Relaxed structures: SrZrTeO6

In SrZrTeO6, every Te atom was replaced by S or Se. Each began in the structure of SrZrTeO6, and the atoms and the lattice relaxed within its symmetry.

SrZrTeO6 (P312), relaxed in OFR2 (VASP):
{"group": "P312", "cell": {"a": 5.411, "c": 5.24}, "sites": [["O", "6l", 0.3871, 0.0217, 0.7095], ["Sr", "1a", 0, 0, 0], ["Te", "1f", "2/3", "1/3", 0.5], ["Zr", "1d", "1/3", "2/3", 0.5]]}

SrZrSO6 (P312), relaxed in r2SCAN (our DFT code):
{"group": "P312", "cell": {"a": 5.12, "c": 5.189}, "sites": [["O", "6l", 0.4071, 0.0583, 0.6879], ["S", "1f", "2/3", "1/3", 0.5], ["Sr", "1a", 0, 0, 0], ["Zr", "1d", "1/3", "2/3", 0.5]]}

SrZrSeO6 (P312), relaxed in r2SCAN (our DFT code):
{"group": "P312", "cell": {"a": 5.253, "c": 5.261}, "sites": [["O", "6l", 0.3977, 0.0407, 0.6979], ["Se", "1f", "2/3", "1/3", 0.5], ["Sr", "1a", 0, 0, 0], ["Zr", "1d", "1/3", "2/3", 0.5]]}

SrZrSeO6 (P312), relaxed in OFR2 (VASP):
{"group": "P312", "cell": {"a": 5.259, "c": 5.23}, "sites": [["O", "6l", 0.3961, 0.0378, 0.7015], ["Se", "1f", "2/3", "1/3", 0.5], ["Sr", "1a", 0, 0, 0], ["Zr", "1d", "1/3", "2/3", 0.5]]}

SrZrSeO6 (P312), held on the lattice of SrZrTeO6, relaxed in r2SCAN (our DFT code):
{"group": "P312", "cell": {"a": 5.413, "c": 5.275}, "sites": [["O", "6l", 0.4022, 0.0405, 0.6954], ["Se", "1f", "2/3", "1/3", 0.5], ["Sr", "1a", 0, 0, 0], ["Zr", "1d", "1/3", "2/3", 0.5]]}
